Relaxed structures from a DFT study of a free-standing (010) film of 6 cation layers cut from polar orthorhombic (Pca21) ZrO2; polar axis c, at +1.5% biaxial strain, bare

They can include metastable forms, forms that only their symmetry keeps from distorting, and reference structures, such as a clean host or a free molecule. Many lattices were held, and may come from another functional. Learned potentials proposed many of the starting structures, and made any amorphous part.

A bulk crystal (ZrO2), relaxed in r2SCAN+rVV10 with the lattice of the film's plane held:
{"group": "Pca2_1", "cell": {"a": 5.352, "b": 5.01, "c": 5.161}, "sites": [["O", "4a", 0.1346, 0.0663, 0.6048], ["O", "4a", 0.2266, 0.5364, 0.9965], ["Zr", "4a", 0.0322, 0.267, 0.2477]]}

A film (24 O and 12 Zr atoms), relaxed in r2SCAN+rVV10:
36
Lattice="5.1609 0 0 0 5.3522 0 0 0 28.2" pbc="T T F"
O 4.677 0.902 7.018
O 2.096 1.774 7.018
Zr 1.151 0.366 8.026
Zr 3.731 2.309 8.027
O 5.051 3.898 8.824
O 2.471 4.13 8.825
O 2.531 1.322 9.45
O 5.112 1.353 9.45
Zr 1.212 2.919 10.259
Zr 3.792 5.109 10.259
O 3.136 3.369 11.223
O 0.556 4.658 11.223
O 3.176 0.675 11.997
O 0.596 2 11.997
Zr 1.255 0.199 12.948
Zr 3.835 2.476 12.948
O 5.11 3.927 13.887
O 2.53 4.1 13.887
O 5.11 1.251 14.313
O 2.53 1.424 14.313
Zr 1.255 2.876 15.252
Zr 3.835 5.152 15.252
O 3.176 3.352 16.203
O 0.596 4.676 16.203
O 3.136 0.693 16.977
O 0.555 1.982 16.977
Zr 1.211 0.243 17.941
Zr 3.792 2.433 17.941
O 2.531 3.998 18.75
O 5.111 4.029 18.75
O 5.051 1.222 19.376
O 2.47 1.454 19.375
Zr 1.15 3.043 20.173
Zr 3.73 4.985 20.173
O 4.676 3.578 21.182
O 2.095 4.45 21.182

A film (24 O and 12 Zr atoms), relaxed in r2SCAN+rVV10:
36
Lattice="5.1609 0 0 0 5.3522 0 0 0 28.2" pbc="T T F"
O 4.67 0.895 7
O 2.089 1.768 7
Zr 1.145 0.36 8.008
Zr 3.725 2.302 8.008
O 5.045 3.891 8.806
O 2.465 4.124 8.806
O 2.526 1.316 9.432
O 5.106 1.347 9.432
Zr 1.207 2.913 10.241
Zr 3.787 5.103 10.241
O 3.131 3.364 11.205
O 0.55 4.651 11.205
O 3.172 0.67 11.977
O 0.591 1.993 11.977
Zr 1.251 0.193 12.929
Zr 3.832 2.469 12.929
O 5.108 3.919 13.87
O 2.527 4.097 13.87
O 5.106 1.242 14.293
O 2.526 1.422 14.293
Zr 1.25 2.87 15.233
Zr 3.83 5.146 15.234
O 3.166 3.35 16.193
O 0.586 4.668 16.193
O 3.122 0.687 16.949
O 0.54 1.98 16.949
Zr 1.206 0.241 17.924
Zr 3.787 2.428 17.925
O 2.431 4.009 18.736
O 5.012 4.012 18.736
O 5.115 1.317 19.366
O 2.534 1.353 19.366
Zr 1.244 3.031 20.165
Zr 3.825 4.992 20.164
O 2.804 3.643 21.2
O 0.223 4.381 21.2

A film (24 O and 12 Zr atoms), relaxed in r2SCAN+rVV10:
36
Lattice="5.1609 0 0 0 5.3522 0 0 0 28.3" pbc="T T F"
O 2.122 0.917 7.019
O 4.702 1.777 7.019
Zr 0.487 0.379 8.026
Zr 3.068 2.316 8.026
O 1.791 3.939 8.794
O 4.372 4.107 8.794
O 4.242 1.309 9.46
O 1.662 1.385 9.46
Zr 0.413 2.948 10.23
Zr 2.993 5.097 10.23
O 3.718 3.453 11.22
O 1.138 4.592 11.22
O 3.091 0.768 12.029
O 0.511 1.926 12.029
Zr 1.25 0.239 13.022
Zr 3.83 2.455 13.022
O 2.506 4.02 13.878
O 5.087 4.026 13.879
O 2.507 1.344 14.422
O 5.087 1.35 14.421
Zr 1.25 2.915 15.279
Zr 3.831 5.131 15.278
O 3.092 3.444 16.271
O 0.511 4.602 16.271
O 3.719 0.777 17.081
O 1.138 1.916 17.08
Zr 0.414 0.272 18.07
Zr 2.994 2.421 18.07
O 4.243 3.985 18.84
O 1.663 4.061 18.84
O 1.792 1.263 19.506
O 4.373 1.431 19.507
Zr 0.488 3.055 20.274
Zr 3.069 4.993 20.274
O 2.123 3.593 21.281
O 4.703 4.453 21.281
